Relaxed structures from a DFT study of the bcc Mo(110) / Zr-terminated CuAl2-type Zr2Si(110) junction

They can include metastable forms and reference structures, such as a clean host or a free molecule. Learned potentials proposed many of the starting structures, and made any amorphous part.

The stack (Mo46Si18Zr30), relaxed in r2SCAN under constraints:
94
Lattice="5.3045 0 0 -2.4058 13.6363 0 0 0 35" pbc="T T F"
Mo 3.858 0.682 6.5
Mo 0.965 2.045 6.5
Mo 3.377 3.409 6.5
Mo 0.484 4.773 6.5
Mo 2.896 6.136 6.5
Mo 0.003 7.5 6.5
Mo 2.415 8.864 6.5
Mo -0.478 10.227 6.5
Mo 1.933 11.591 6.5
Mo -0.959 12.954 6.5
Mo 0 0 8.698
Mo 2.412 1.364 8.698
Mo -0.481 2.727 8.698
Mo 1.931 4.091 8.698
Mo -0.962 5.454 8.698
Mo 1.449 6.818 8.698
Mo -1.444 8.182 8.698
Mo 0.968 9.545 8.698
Mo -1.925 10.909 8.698
Mo 0.487 12.273 8.698
Mo 3.868 0.684 10.922
Mo 0.994 2.027 10.91
Mo 3.421 3.404 10.892
Mo 0.521 4.784 10.893
Mo 2.908 6.119 10.874
Mo -0.009 7.517 10.874
Mo 2.377 8.852 10.893
Mo -0.523 10.232 10.892
Mo 1.904 11.609 10.91
Mo -0.97 12.952 10.922
Mo -0.886 5.501 13.04
Mo 3.785 8.134 13.04
Mo 5.304 0 13.144
Mo 2.461 1.379 13.117
Mo -0.33 2.753 13.094
Mo 2.066 4.052 13.057
Mo 1.45 6.818 13.117
Mo 0.832 9.584 13.057
Mo 3.227 10.883 13.093
Mo 0.435 12.256 13.117
Mo 3.824 3.662 15.135
Mo 1.093 5.12 15.131
Mo 1.798 8.512 15.131
Mo -0.931 9.971 15.135
Mo 3.851 0.721 15.19
Mo -0.956 12.913 15.191
Zr 4.098 6.816 15.903
Zr 1.24 2.25 15.978
Zr 1.653 11.382 15.978
Si 1.446 6.816 17.107
Si 3.954 2.261 17.234
Si 2.641 4.565 17.157
Si 0.251 9.067 17.157
Si -1.062 11.372 17.234
Si 2.896 13.634 17.185
Zr -0.002 4.555 17.969
Zr 2.893 9.077 17.968
Zr 0.244 13.634 18.038
Zr 0.077 1.558 19.523
Zr 2.593 3 19.528
Zr 2.807 6.099 19.492
Zr 0.084 7.534 19.493
Zr 0.299 10.633 19.528
Zr 2.815 12.075 19.523
Zr 2.648 -0.001 20.991
Zr 0.062 4.55 20.97
Zr 2.83 9.084 20.97
Si 5.301 -0.001 21.869
Si 4.01 2.277 21.869
Si 2.719 4.553 21.867
Si 1.446 6.817 21.865
Si 0.173 9.081 21.867
Si -1.119 11.357 21.869
Zr 1.363 2.272 22.744
Zr 4.098 6.817 22.744
Zr 1.528 11.363 22.744
Zr 3.921 0.719 24.224
Zr 4.11 3.825 24.224
Zr 1.351 5.264 24.224
Zr 1.54 8.37 24.224
Zr -1.219 9.81 24.224
Zr -1.03 12.916 24.224
Zr 1.363 2.272 25.703
Zr 4.098 6.817 25.703
Zr 1.528 11.363 25.703
Si 5.301 -0.001 26.589
Si 4.015 2.272 26.589
Si 2.73 4.545 26.589
Si 1.445 6.817 26.589
Si 0.16 9.09 26.589
Si -1.125 11.363 26.589
Zr 2.648 -0.001 27.475
Zr 0.078 4.545 27.475
Zr 2.813 9.09 27.475

The stack (Mo46Si18Zr30), relaxed in r2SCAN under constraints:
94
Lattice="5.3045 0 0 -2.4058 13.6363 0 0 0 35" pbc="T T F"
Mo 3.858 0.682 6.5
Mo 0.965 2.045 6.5
Mo 3.377 3.409 6.5
Mo 0.484 4.773 6.5
Mo 2.896 6.136 6.5
Mo 0.003 7.5 6.5
Mo 2.415 8.864 6.5
Mo -0.478 10.227 6.5
Mo 1.933 11.591 6.5
Mo -0.959 12.954 6.5
Mo 0 0 8.698
Mo 2.412 1.364 8.698
Mo -0.481 2.727 8.698
Mo 1.931 4.091 8.698
Mo -0.962 5.454 8.698
Mo 1.449 6.818 8.698
Mo -1.444 8.182 8.698
Mo 0.968 9.545 8.698
Mo -1.925 10.909 8.698
Mo 0.487 12.273 8.698
Mo 3.883 0.701 10.889
Mo 0.965 2.045 10.893
Mo 3.351 3.391 10.89
Mo 0.45 4.796 10.893
Mo 2.873 6.146 10.893
Mo -0.016 7.51 10.908
Mo 2.416 8.864 10.914
Mo -0.457 10.219 10.906
Mo 1.958 11.584 10.892
Mo -0.924 12.934 10.893
Mo 1.836 4.136 13.036
Mo -2.313 13.598 13.041
Mo 2.442 1.304 13.118
Mo 4.795 2.792 13.113
Mo 4.25 5.446 13.073
Mo 1.374 6.851 13.114
Mo 3.811 8.169 13.113
Mo 1.026 9.564 13.113
Mo -1.845 10.877 13.11
Mo 0.581 12.283 13.069
Mo 2.217 11.815 15.146
Mo 5.056 1.355 15.187
Mo 2.233 2.766 15.186
Mo 2.638 5.937 15.15
Mo -0.202 7.403 15.167
Mo -0.26 10.341 15.163
Zr -0.248 4.345 15.996
Zr 2.424 8.876 15.965
Zr -0.186 13.407 15.999
Si 3.637 2.058 17.2
Si 2.391 4.346 17.178
Si 1.132 6.592 17.169
Si -0.224 8.876 17.236
Si -1.579 11.162 17.168
Si 2.476 13.407 17.177
Zr 0.985 2.059 18.012
Zr 3.769 6.6 18.019
Zr 1.09 11.154 18.017
Zr 3.519 0.502 19.525
Zr 3.753 3.617 19.526
Zr 0.994 5.054 19.519
Zr 1.172 8.16 19.533
Zr -1.616 9.597 19.534
Zr -1.434 12.702 19.518
Zr 0.984 2.061 20.99
Zr 3.726 6.606 20.996
Zr 1.137 11.152 20.995
Si 3.636 2.061 21.882
Si 2.353 4.333 21.881
Si 1.072 6.604 21.881
Si -0.22 8.879 21.881
Si -1.512 11.155 21.881
Si 2.512 13.425 21.881
Zr -0.302 4.334 22.759
Zr 2.432 8.88 22.759
Zr -0.138 13.425 22.759
Zr 5.014 1.342 24.239
Zr 2.256 2.781 24.239
Zr 2.444 5.887 24.239
Zr -0.314 7.327 24.239
Zr -0.126 10.433 24.239
Zr 2.42 11.872 24.239
Zr -0.302 4.334 25.719
Zr 2.432 8.88 25.719
Zr -0.138 13.425 25.719
Si 3.635 2.062 26.604
Si 2.35 4.334 26.604
Si 1.065 6.607 26.604
Si -0.22 8.88 26.604
Si -1.505 11.152 26.604
Si 2.514 13.425 26.604
Zr 0.983 2.062 27.49
Zr 3.717 6.607 27.49
Zr 1.147 11.152 27.49

The stack (Mo47Si18Zr30), relaxed in r2SCAN under constraints:
95
Lattice="5.3045 0 0 -2.4058 13.6363 0 0 0 35" pbc="T T F"
Mo 3.858 0.682 6.5
Mo 0.965 2.045 6.5
Mo 3.377 3.409 6.5
Mo 0.484 4.773 6.5
Mo 2.896 6.136 6.5
Mo 0.003 7.5 6.5
Mo 2.415 8.864 6.5
Mo -0.478 10.227 6.5
Mo 1.933 11.591 6.5
Mo -0.959 12.954 6.5
Mo 0 0 8.698
Mo 2.412 1.364 8.698
Mo -0.481 2.727 8.698
Mo 1.931 4.091 8.698
Mo -0.962 5.454 8.698
Mo 1.449 6.818 8.698
Mo -1.444 8.182 8.698
Mo 0.968 9.545 8.698
Mo -1.925 10.909 8.698
Mo 0.487 12.273 8.698
Mo 3.86 0.675 10.922
Mo 0.981 2.024 10.917
Mo 3.399 3.401 10.897
Mo 0.495 4.762 10.876
Mo 2.889 6.123 10.884
Mo -0.003 7.52 10.884
Mo 2.404 8.878 10.889
Mo -0.496 10.242 10.901
Mo 1.921 11.606 10.93
Mo -0.96 12.956 10.924
Mo -0.929 5.476 13.029
Mo 1.454 6.815 13.026
Mo 3.806 8.182 13.022
Mo 2.444 1.373 13.116
Mo -0.404 2.72 13.08
Mo 1.965 4.071 13.084
Mo 0.918 9.553 13.128
Mo 3.306 10.916 13.101
Mo 0.476 12.267 13.129
Mo 0.011 0.004 13.181
Mo 3.634 3.499 15.176
Mo 0.669 4.803 15.246
Mo 2.899 6.129 15.236
Mo -0.727 10.173 15.212
Mo 3.851 0.704 15.288
Mo 2.244 8.797 15.287
Mo -0.901 12.964 15.28
Zr -0.16 7.45 15.419
Zr 1.15 2.159 15.905
Zr 1.805 11.531 15.954
Si 2.465 4.419 17.234
Si 0.043 0.04 17.314
Si 3.966 2.268 17.344
Si 1.611 6.854 17.311
Si 0.545 9.343 17.293
Si -0.948 11.464 17.366
Zr -0.132 4.686 17.982
Zr 3.172 9.079 18.008
Zr 2.7 0.057 18.183
Zr 0.117 1.62 19.627
Zr 2.858 6.123 19.639
Zr 0.223 7.623 19.605
Zr 2.914 12.14 19.646
Zr 2.646 3.057 19.662
Zr 0.398 10.71 19.679
Zr 2.722 0.063 21.115
Zr 0.127 4.615 21.061
Zr 2.928 9.137 21.068
Si 0.07 0.063 21.986
Si 4.086 2.343 21.988
Si 2.789 4.61 21.995
Si 1.524 6.877 21.992
Si 0.264 9.138 21.99
Si -1.041 11.414 21.993
Zr 1.441 2.332 22.865
Zr -1.129 6.877 22.865
Zr 1.606 11.423 22.865
Zr 3.999 0.779 24.344
Zr 4.188 3.885 24.344
Zr 1.429 5.324 24.344
Zr 1.618 8.43 24.344
Zr -1.141 9.87 24.344
Zr -0.952 12.976 24.344
Zr 1.441 2.332 25.824
Zr -1.129 6.877 25.824
Zr 1.606 11.423 25.824
Si 0.074 0.059 26.71
Si 4.094 2.332 26.71
Si 2.809 4.604 26.71
Si 1.524 6.877 26.71
Si 0.239 9.15 26.71
Si -1.046 11.423 26.71
Zr 2.727 0.059 27.596
Zr 0.156 4.604 27.596
Zr 2.891 9.15 27.596

The stack (Mo48Si18Zr30), relaxed in r2SCAN under constraints:
96
Lattice="5.3045 0 0 -2.4058 13.6363 0 0 0 35" pbc="T T F"
Mo 3.858 0.682 6.5
Mo 0.965 2.045 6.5
Mo 3.377 3.409 6.5
Mo 0.484 4.773 6.5
Mo 2.896 6.136 6.5
Mo 0.003 7.5 6.5
Mo 2.415 8.864 6.5
Mo -0.478 10.227 6.5
Mo 1.933 11.591 6.5
Mo -0.959 12.954 6.5
Mo 0 0 8.698
Mo 2.412 1.364 8.698
Mo -0.481 2.727 8.698
Mo 1.931 4.091 8.698
Mo -0.962 5.454 8.698
Mo 1.449 6.818 8.698
Mo -1.444 8.182 8.698
Mo 0.968 9.545 8.698
Mo -1.925 10.909 8.698
Mo 0.487 12.273 8.698
Mo 3.858 0.687 10.945
Mo 0.966 2.04 10.945
Mo 3.383 3.375 10.933
Mo 0.503 4.745 10.905
Mo 2.918 6.103 10.876
Mo 0.009 7.473 10.858
Mo 2.408 8.891 10.858
Mo -0.501 10.261 10.876
Mo 1.914 11.619 10.906
Mo -0.965 12.988 10.933
Mo 1.499 6.807 12.983
Mo -1.443 8.182 12.958
Mo 0.919 9.557 12.983
Mo 1.995 4.087 13.14
Mo -0.944 5.393 13.102
Mo 3.362 10.971 13.102
Mo 0.422 12.277 13.14
Mo 2.412 1.364 13.222
Mo -0.456 2.738 13.166
Mo 2.874 13.626 13.166
Mo -0.05 7.518 15.016
Mo 2.468 8.846 15.016
Mo 0.721 4.892 15.248
Mo 1.697 11.472 15.249
Mo 3.893 0.674 15.334
Mo 0.931 2.054 15.334
Mo 2.98 6.256 15.339
Mo -0.561 10.108 15.339
Zr 3.55 3.539 16.013
Zr -1.132 12.825 16.013
Zr 1.209 8.182 17.183
Si -0.375 5.85 17.322
Si -1.443 8.182 17.273
Si 2.793 10.514 17.322
Si 2.412 1.364 17.369
Si 1.02 3.582 17.418
Si 1.398 12.782 17.418
Zr -0.24 1.364 18.242
Zr 2.403 5.784 18.315
Zr 0.015 10.58 18.315
Zr 2.459 2.897 19.742
Zr -0.041 13.467 19.742
Zr -0.302 4.335 19.773
Zr -0.129 7.41 19.758
Zr 2.547 8.953 19.758
Zr 2.72 12.029 19.773
Zr -0.24 1.364 21.223
Zr 2.469 5.907 21.253
Zr -0.051 10.457 21.253
Si 2.412 1.364 22.117
Si 1.121 3.632 22.119
Si -0.174 5.906 22.122
Si -1.443 8.182 22.121
Si 2.592 10.458 22.122
Si 1.296 12.732 22.119
Zr 3.779 3.636 22.999
Zr 1.209 8.182 22.999
Zr -1.361 12.727 22.999
Zr 3.791 0.644 24.479
Zr 1.032 2.083 24.479
Zr 1.221 5.189 24.479
Zr 3.767 6.629 24.479
Zr -1.349 9.735 24.479
Zr 1.197 11.174 24.479
Zr 3.779 3.636 25.958
Zr 1.209 8.182 25.958
Zr -1.361 12.727 25.958
Si 2.412 1.364 26.844
Si 1.127 3.636 26.844
Si -0.159 5.909 26.844
Si -1.444 8.182 26.844
Si 2.576 10.454 26.844
Si 1.291 12.727 26.844
Zr -0.241 1.364 27.73
Zr 2.494 5.909 27.73
Zr -0.076 10.454 27.73

The stack (Mo46Si18Zr30, net moment 2.3 μB), relaxed in r2SCAN under constraints:
94
Lattice="5.3045 0 0 -2.4058 13.6363 0 0 0 35" pbc="T T F"
Mo 3.858 0.682 6.5
Mo 0.965 2.045 6.5
Mo 3.377 3.409 6.5
Mo 0.484 4.773 6.5
Mo 2.896 6.136 6.5
Mo 0.003 7.5 6.5
Mo 2.415 8.864 6.5
Mo -0.478 10.227 6.5
Mo 1.933 11.591 6.5
Mo -0.959 12.954 6.5
Mo 0 0 8.698
Mo 2.412 1.364 8.698
Mo -0.481 2.727 8.698
Mo 1.931 4.091 8.698
Mo -0.962 5.454 8.698
Mo 1.449 6.818 8.698
Mo -1.444 8.182 8.698
Mo 0.968 9.545 8.698
Mo -1.925 10.909 8.698
Mo 0.487 12.273 8.698
Mo 3.868 0.684 10.923
Mo 0.994 2.027 10.911
Mo 3.421 3.404 10.893
Mo 0.521 4.784 10.895
Mo 2.908 6.119 10.876
Mo -0.009 7.517 10.876
Mo 2.377 8.852 10.895
Mo -0.522 10.232 10.893
Mo 1.904 11.609 10.911
Mo -0.97 12.952 10.923
Mo -0.886 5.501 13.041
Mo 3.786 8.135 13.042
Mo 5.304 0 13.147
Mo 2.462 1.379 13.119
Mo -0.329 2.753 13.096
Mo 2.067 4.051 13.06
Mo 1.45 6.818 13.121
Mo 0.831 9.585 13.059
Mo 3.227 10.883 13.096
Mo 0.435 12.256 13.119
Mo 3.828 3.663 15.139
Mo 1.097 5.121 15.135
Mo 1.797 8.514 15.135
Mo -0.932 9.972 15.139
Mo 3.852 0.722 15.194
Mo -0.955 12.913 15.195
Zr 4.099 6.817 15.907
Zr 1.243 2.252 15.981
Zr 1.653 11.383 15.982
Si 1.447 6.817 17.112
Si 5.303 -0.001 17.19
Si 3.957 2.262 17.239
Si 2.644 4.566 17.162
Si 0.251 9.068 17.162
Si -1.061 11.373 17.239
Zr 2.651 -0.001 18.045
Zr 0.001 4.556 17.977
Zr 2.894 9.078 17.977
Zr 0.077 1.558 19.531
Zr 2.597 3.001 19.536
Zr 2.807 6.099 19.5
Zr 0.088 7.536 19.5
Zr 0.298 10.634 19.536
Zr 2.818 12.077 19.531
Zr 2.651 -0.001 21
Zr 0.064 4.55 20.979
Zr 2.831 9.084 20.979
Si 5.303 -0.001 21.88
Si 4.012 2.278 21.88
Si 2.721 4.553 21.878
Si 1.448 6.818 21.875
Si 0.174 9.082 21.878
Si -1.117 11.357 21.88
Zr 1.365 2.272 22.761
Zr 4.1 6.818 22.761
Zr 1.53 11.363 22.761
Zr 3.923 0.719 24.24
Zr 4.112 3.825 24.24
Zr 1.353 5.265 24.24
Zr 1.542 8.371 24.24
Zr -1.217 9.81 24.24
Zr -1.028 12.916 24.24
Zr 1.365 2.272 25.72
Zr 4.1 6.818 25.72
Zr 1.53 11.363 25.72
Si 5.303 0 26.606
Si 4.018 2.272 26.606
Si 2.733 4.545 26.606
Si 1.448 6.818 26.606
Si 0.163 9.09 26.606
Si -1.123 11.363 26.606
Zr 2.65 0 27.492
Zr 0.08 4.545 27.492
Zr 2.815 9.09 27.492

The stack (Mo46Si18Zr30, net moment 2.3 μB), relaxed in r2SCAN under constraints:
94
Lattice="5.3045 0 0 -2.4058 13.6363 0 0 0 35" pbc="T T F"
Mo 3.858 0.682 6.5
Mo 0.965 2.045 6.5
Mo 3.377 3.409 6.5
Mo 0.484 4.773 6.5
Mo 2.896 6.136 6.5
Mo 0.003 7.5 6.5
Mo 2.415 8.864 6.5
Mo -0.478 10.227 6.5
Mo 1.933 11.591 6.5
Mo -0.959 12.954 6.5
Mo 0 0 8.698
Mo 2.412 1.364 8.698
Mo -0.481 2.727 8.698
Mo 1.931 4.091 8.698
Mo -0.962 5.454 8.698
Mo 1.449 6.818 8.698
Mo -1.444 8.182 8.698
Mo 0.968 9.545 8.698
Mo -1.925 10.909 8.698
Mo 0.487 12.273 8.698
Mo 3.882 0.701 10.889
Mo 0.964 2.045 10.893
Mo 3.351 3.391 10.891
Mo 0.45 4.796 10.894
Mo 2.872 6.146 10.894
Mo -0.016 7.509 10.909
Mo 2.415 8.863 10.915
Mo -0.458 10.218 10.907
Mo 1.958 11.583 10.894
Mo -0.925 12.933 10.895
Mo 1.835 4.134 13.037
Mo -2.315 13.596 13.043
Mo 2.441 1.303 13.12
Mo 4.794 2.79 13.115
Mo 4.248 5.444 13.075
Mo 1.373 6.85 13.116
Mo 3.809 8.167 13.115
Mo 1.024 9.562 13.115
Mo -1.846 10.876 13.113
Mo 0.58 12.281 13.071
Mo 2.214 11.81 15.149
Mo 5.049 1.35 15.19
Mo 2.226 2.761 15.19
Mo 2.634 5.933 15.153
Mo -0.206 7.399 15.17
Mo -0.262 10.337 15.167
Zr -0.254 4.34 16
Zr 2.42 8.871 15.969
Zr -0.192 13.402 16.001
Si 3.632 2.052 17.204
Si 2.385 4.34 17.182
Si 1.127 6.586 17.172
Si -0.229 8.871 17.24
Si -1.583 11.156 17.171
Si 2.47 13.401 17.18
Zr 0.98 2.052 18.018
Zr 3.764 6.594 18.024
Zr 1.085 11.148 18.022
Zr 3.514 0.496 19.531
Zr 3.745 3.609 19.532
Zr 0.989 5.048 19.525
Zr 1.165 8.152 19.539
Zr -1.62 9.59 19.539
Zr -1.441 12.694 19.524
Zr 0.977 2.053 20.996
Zr 3.72 6.598 21.002
Zr 1.131 11.144 21.002
Si 3.629 2.053 21.89
Si 2.347 4.325 21.889
Si 1.065 6.596 21.889
Si -0.227 8.871 21.889
Si -1.518 11.147 21.889
Si 2.505 13.417 21.889
Zr -0.309 4.326 22.772
Zr 2.426 8.871 22.772
Zr -0.144 13.417 22.772
Zr 5.008 1.333 24.252
Zr 2.249 2.773 24.252
Zr 2.438 5.879 24.252
Zr -0.321 7.318 24.252
Zr -0.132 10.424 24.252
Zr 2.414 11.864 24.252
Zr -0.309 4.326 25.731
Zr 2.426 8.871 25.731
Zr -0.144 13.417 25.731
Si 3.629 2.053 26.617
Si 2.344 4.326 26.617
Si 1.059 6.598 26.617
Si -0.227 8.871 26.617
Si -1.512 11.144 26.617
Si 2.508 13.417 26.617
Zr 0.976 2.053 27.503
Zr 3.711 6.598 27.503
Zr 1.141 11.144 27.503

One of the parted halves (Mo50), relaxed in r2SCAN with the first 20 atoms held:
50
Lattice="5.3045 0 0 -2.4058 13.6363 0 0 0 35" pbc="T T F"
Mo 3.858 0.682 6.5
Mo 0.965 2.045 6.5
Mo 3.377 3.409 6.5
Mo 0.484 4.773 6.5
Mo 2.896 6.136 6.5
Mo 0.003 7.5 6.5
Mo 2.415 8.864 6.5
Mo -0.478 10.227 6.5
Mo 1.933 11.591 6.5
Mo -0.959 12.954 6.5
Mo 0 0 8.698
Mo 2.412 1.364 8.698
Mo -0.481 2.727 8.698
Mo 1.931 4.091 8.698
Mo -0.962 5.454 8.698
Mo 1.449 6.818 8.698
Mo -1.444 8.182 8.698
Mo 0.968 9.545 8.698
Mo -1.925 10.909 8.698
Mo 0.487 12.273 8.698
Mo 3.858 0.682 10.901
Mo 0.965 2.046 10.901
Mo 3.377 3.41 10.901
Mo 0.484 4.773 10.901
Mo 2.896 6.137 10.901
Mo 0.003 7.5 10.901
Mo 2.414 8.864 10.901
Mo -0.479 10.227 10.901
Mo 1.933 11.591 10.901
Mo -0.96 12.954 10.901
Mo 0 0 13.121
Mo 2.411 1.364 13.12
Mo -0.481 2.727 13.121
Mo 1.931 4.091 13.12
Mo -0.962 5.455 13.121
Mo 1.45 6.818 13.12
Mo -1.444 8.182 13.12
Mo 0.968 9.545 13.12
Mo -1.925 10.909 13.121
Mo 0.487 12.273 13.12
Mo 3.857 0.681 15.198
Mo 0.965 2.046 15.198
Mo 3.377 3.408 15.198
Mo 0.485 4.775 15.197
Mo 2.896 6.136 15.197
Mo 0.003 7.502 15.197
Mo 2.414 8.863 15.197
Mo -0.479 10.228 15.197
Mo 1.932 11.59 15.197
Mo -0.96 12.955 15.197

One of the parted halves (Si18Zr30), relaxed in r2SCAN with the first 21 atoms held:
48
Lattice="5.3045 0 0 -2.4058 13.6363 0 0 0 35" pbc="T T F"
Zr 1.365 2.272 22.761
Zr 4.1 6.818 22.761
Zr 1.53 11.363 22.761
Zr 3.923 0.719 24.24
Zr 4.112 3.825 24.24
Zr 1.353 5.265 24.24
Zr 1.542 8.371 24.24
Zr -1.217 9.81 24.24
Zr -1.028 12.916 24.24
Zr 1.365 2.272 25.72
Zr 4.1 6.818 25.72
Zr 1.53 11.363 25.72
Si 5.303 0 26.606
Si 4.018 2.272 26.606
Si 2.733 4.545 26.606
Si 1.448 6.818 26.606
Si 0.163 9.09 26.606
Si -1.123 11.363 26.606
Zr 2.65 0 27.492
Zr 0.08 4.545 27.492
Zr 2.815 9.09 27.492
Zr 1.366 2.274 16.413
Zr 4.097 6.82 16.413
Zr 1.529 11.36 16.414
Si 5.299 0 17.176
Si 4.016 2.269 17.176
Si 2.73 4.547 17.175
Si 1.446 6.818 17.175
Si 0.16 9.09 17.174
Si -1.124 11.36 17.174
Zr 0.079 4.545 18.012
Zr 2.813 9.089 18.015
Zr 0.242 13.635 18.012
Zr 0.095 1.555 19.509
Zr 2.631 2.989 19.508
Zr 2.831 6.101 19.509
Zr 0.063 7.535 19.508
Zr 0.261 10.646 19.508
Zr 2.797 12.08 19.509
Zr 2.649 -0.001 21.017
Zr 0.079 4.546 21.017
Zr 2.815 9.09 21.018
Si 5.302 0 21.876
Si 4.017 2.273 21.876
Si 2.732 4.544 21.876
Si 1.448 6.818 21.876
Si 0.163 9.091 21.875
Si -1.123 11.363 21.876

One of the parted halves (Si18Zr30, net moment 0.3 μB), relaxed in r2SCAN with the first 21 atoms held:
48
Lattice="5.3045 0 0 -2.4058 13.6363 0 0 0 35" pbc="T T F"
Zr 1.365 2.272 22.761
Zr 4.1 6.818 22.761
Zr 1.53 11.363 22.761
Zr 3.923 0.719 24.24
Zr 4.112 3.825 24.24
Zr 1.353 5.265 24.24
Zr 1.542 8.371 24.24
Zr -1.217 9.81 24.24
Zr -1.028 12.916 24.24
Zr 1.365 2.272 25.72
Zr 4.1 6.818 25.72
Zr 1.53 11.363 25.72
Si 5.303 0 26.606
Si 4.018 2.272 26.606
Si 2.733 4.545 26.606
Si 1.448 6.818 26.606
Si 0.163 9.09 26.606
Si -1.123 11.363 26.606
Zr 2.65 0 27.492
Zr 0.08 4.545 27.492
Zr 2.815 9.09 27.492
Zr 1.366 2.271 16.388
Zr 4.099 6.816 16.389
Zr 1.53 11.361 16.39
Si 4.018 2.271 17.162
Si 2.732 4.544 17.162
Si 1.447 6.816 17.164
Si 0.163 9.089 17.163
Si -1.122 11.361 17.163
Si 2.898 13.634 17.163
Zr 0.08 4.544 18.013
Zr 2.815 9.089 18.014
Zr 0.245 13.634 18.013
Zr 0.092 1.552 19.503
Zr 2.638 2.991 19.504
Zr 2.828 6.096 19.504
Zr 0.069 7.536 19.504
Zr 0.257 10.643 19.504
Zr 2.802 12.082 19.505
Zr 2.65 -0.001 21.009
Zr 0.081 4.545 21.009
Zr 2.815 9.09 21.009
Si 5.302 0 21.874
Si 4.018 2.272 21.874
Si 2.733 4.544 21.874
Si 1.449 6.817 21.874
Si 0.163 9.09 21.874
Si -1.123 11.362 21.875
